Relaxed structures from a DFT study of the reaction Al(CH3)2* → AlCH3* + CH3* (decomposition of an adsorbed fragment; the group's CH3 moves to a surface Ga atom that is three or more bonds from its site, and its Al atom bonds to a surface N atom that is two bonds from its site) at two bonded surface atoms (Ga-H and N-Al(CH3)2) on otherwise clean GaN(10-10)

They can include metastable forms and reference structures, such as a clean host or a free molecule. Learned potentials proposed many of the starting structures, and made any amorphous part.

A slab (AlC2Ga48H23N48), relaxed in r2SCAN+rVV10 with the first 48 atoms held:
122
Lattice="12.7076 0 0 0 10.3482 0 0 0 25" pbc="T T F"
H 0 4.658 6
H 3.177 4.658 6
H 6.354 4.658 6
H 9.531 4.658 6
H 0 9.832 6
H 3.177 9.832 6
H 6.354 9.832 6
H 9.531 9.832 6
H 0 2.281 6.529
H 3.177 2.281 6.529
H 6.354 2.281 6.529
H 9.531 2.281 6.529
H 0 7.455 6.529
H 3.177 7.455 6.529
H 6.354 7.455 6.529
H 9.531 7.455 6.529
Ga 0 0 7.483
Ga 3.177 0 7.483
Ga 6.354 0 7.483
Ga 9.531 0 7.483
N 0 1.949 7.483
N 3.177 1.949 7.483
N 6.354 1.949 7.483
N 9.531 1.949 7.483
Ga 0 5.174 7.483
Ga 3.177 5.174 7.483
Ga 6.354 5.174 7.483
Ga 9.531 5.174 7.483
N 0 7.123 7.483
N 3.177 7.123 7.483
N 6.354 7.123 7.483
N 9.531 7.123 7.483
Ga 1.589 2.587 8.4
Ga 4.765 2.587 8.4
Ga 7.942 2.587 8.4
Ga 11.119 2.587 8.4
N 1.589 4.536 8.4
N 4.765 4.536 8.4
N 7.942 4.536 8.4
N 11.119 4.536 8.4
Ga 1.589 7.761 8.4
Ga 4.765 7.761 8.4
Ga 7.942 7.761 8.4
Ga 11.119 7.761 8.4
N 1.589 9.71 8.4
N 4.765 9.71 8.4
N 7.942 9.71 8.4
N 11.119 9.71 8.4
N 1.599 1.93 10.227
N 4.765 1.922 10.217
N 7.934 1.93 10.224
N 11.12 1.923 10.22
Ga 1.591 5.128 10.246
Ga 4.765 5.138 10.235
Ga 7.938 5.128 10.247
Ga 11.119 5.133 10.243
N 1.59 7.094 10.221
N 4.765 7.1 10.221
N 7.941 7.094 10.221
N 11.119 7.097 10.221
Ga 1.589 10.314 10.245
Ga 4.766 10.309 10.244
Ga 7.942 10.313 10.244
Ga 11.119 10.306 10.245
Ga 0.004 2.584 11.105
Ga 3.198 2.576 11.138
Ga 6.334 2.578 11.133
Ga 9.529 2.584 11.103
Ga 0.001 7.761 11.106
Ga 3.175 7.768 11.103
Ga 6.356 7.766 11.104
Ga 9.53 7.76 11.106
N -0.001 4.52 11.157
N 3.191 4.519 11.164
N 6.338 4.52 11.168
N 9.53 4.52 11.157
N 0.001 9.696 11.16
N 3.177 9.7 11.161
N 6.355 9.698 11.161
N 9.53 9.695 11.16
N 0 1.9 12.996
N 3.198 1.919 13.009
N 6.338 1.917 12.997
N 9.536 1.898 12.993
Ga 3.168 5.127 13.045
N 0 7.075 12.996
N 3.18 7.075 12.994
N 6.352 7.074 12.995
N 9.529 7.075 12.996
Ga 6.357 5.126 13.053
Ga 9.531 5.128 13.078
Ga 12.704 5.128 13.078
Ga 3.173 10.318 13.084
Ga 6.359 10.317 13.082
Ga 9.532 10.3 13.085
Ga 12.706 10.302 13.085
Ga 1.595 2.713 13.628
Ga 7.94 2.707 13.619
Ga 11.121 2.721 13.635
Ga 1.589 7.894 13.635
Ga 4.767 7.911 13.618
Ga 7.941 7.896 13.637
Ga 11.119 7.893 13.637
Ga 4.773 2.57 13.918
N 1.591 4.508 13.858
N 4.758 4.538 13.938
N 7.937 4.501 13.857
N 11.117 4.512 13.885
N 1.589 9.684 13.881
N 4.766 9.695 13.878
N 7.942 9.687 13.888
N 11.119 9.684 13.89
H 4.818 2.447 15.549
Al 4.74 4.454 15.829
H 7.294 4.673 16.316
H 2.58 5.627 16.545
H 2.291 3.913 16.577
H 6.398 6.12 16.736
C 3.05 4.667 16.788
C 6.36 5.02 16.757
H 6.335 4.742 17.814
H 3.239 4.664 17.866

A slab (AlC2Ga48H23N48), relaxed in r2SCAN+rVV10 with the first 48 atoms held:
122
Lattice="12.7076 0 0 0 10.3482 0 0 0 25" pbc="T T F"
H 0 4.658 6
H 3.177 4.658 6
H 6.354 4.658 6
H 9.531 4.658 6
H 0 9.832 6
H 3.177 9.832 6
H 6.354 9.832 6
H 9.531 9.832 6
H 0 2.281 6.529
H 3.177 2.281 6.529
H 6.354 2.281 6.529
H 9.531 2.281 6.529
H 0 7.455 6.529
H 3.177 7.455 6.529
H 6.354 7.455 6.529
H 9.531 7.455 6.529
Ga 0 0 7.483
Ga 3.177 0 7.483
Ga 6.354 0 7.483
Ga 9.531 0 7.483
N 0 1.949 7.483
N 3.177 1.949 7.483
N 6.354 1.949 7.483
N 9.531 1.949 7.483
Ga 0 5.174 7.483
Ga 3.177 5.174 7.483
Ga 6.354 5.174 7.483
Ga 9.531 5.174 7.483
N 0 7.123 7.483
N 3.177 7.123 7.483
N 6.354 7.123 7.483
N 9.531 7.123 7.483
Ga 1.589 2.587 8.4
Ga 4.765 2.587 8.4
Ga 7.942 2.587 8.4
Ga 11.119 2.587 8.4
N 1.589 4.536 8.4
N 4.765 4.536 8.4
N 7.942 4.536 8.4
N 11.119 4.536 8.4
Ga 1.589 7.761 8.4
Ga 4.765 7.761 8.4
Ga 7.942 7.761 8.4
Ga 11.119 7.761 8.4
N 1.589 9.71 8.4
N 4.765 9.71 8.4
N 7.942 9.71 8.4
N 11.119 9.71 8.4
N 1.587 1.926 10.212
N 4.766 1.926 10.213
N 7.93 1.936 10.23
N 11.131 1.936 10.23
Ga 1.56 5.139 10.21
Ga 4.794 5.139 10.21
N 1.585 7.1 10.218
N 4.769 7.1 10.217
N 7.941 7.09 10.225
N 11.12 7.09 10.224
Ga 1.58 10.32 10.239
Ga 4.774 10.321 10.239
Ga 7.941 10.316 10.247
Ga 11.12 10.317 10.246
Ga 7.934 5.122 10.27
Ga 11.128 5.121 10.27
N 3.177 4.484 11.028
Ga 6.322 2.58 11.149
Ga 9.531 2.58 11.113
Ga 3.178 7.804 11.066
Ga 6.358 7.762 11.111
Ga 9.531 7.758 11.112
Ga 12.703 7.761 11.11
N 3.177 9.719 11.143
Ga 3.176 2.534 11.153
Ga 0.032 2.579 11.151
N 0.032 4.527 11.217
N 6.322 4.527 11.217
N 9.531 4.519 11.187
N 6.356 9.697 11.166
N 9.531 9.696 11.162
N 12.706 9.696 11.164
Ga 3.177 5.148 12.762
N 3.179 7.082 12.936
N 0.029 1.938 13.007
N 3.175 1.945 12.983
N 6.327 1.938 13.008
N 9.531 1.909 13.009
N 0.011 7.056 13.009
N 6.342 7.057 13.011
N 9.531 7.072 13.009
Ga 3.176 0.008 13.067
Ga 0.057 5.109 13.147
Ga 6.298 5.11 13.146
Ga 9.532 5.124 13.117
Ga 0.001 10.334 13.084
Ga 6.353 10.333 13.089
Ga 9.531 10.306 13.089
Ga 7.929 2.713 13.642
Ga 11.135 2.711 13.64
Ga 1.595 7.912 13.591
Ga 4.76 7.918 13.594
Ga 7.935 7.894 13.637
Ga 11.127 7.895 13.636
N 7.915 4.51 13.917
N 11.147 4.507 13.918
N 1.597 9.688 13.858
N 4.756 9.694 13.861
N 7.938 9.685 13.882
N 11.126 9.686 13.883
Ga 1.61 2.53 14.01
Ga 4.744 2.53 13.988
N 4.593 4.546 13.959
N 1.762 4.555 13.962
Al 3.177 4.666 15.198
H 4.714 2.157 15.506
C 1.544 2.064 15.926
H 1.514 0.977 16.011
H 0.638 2.489 16.368
H 2.393 2.407 16.524
C 3.22 5.218 17.045
H 3.413 6.292 17.128
H 4.021 4.707 17.584
H 2.277 5.011 17.554
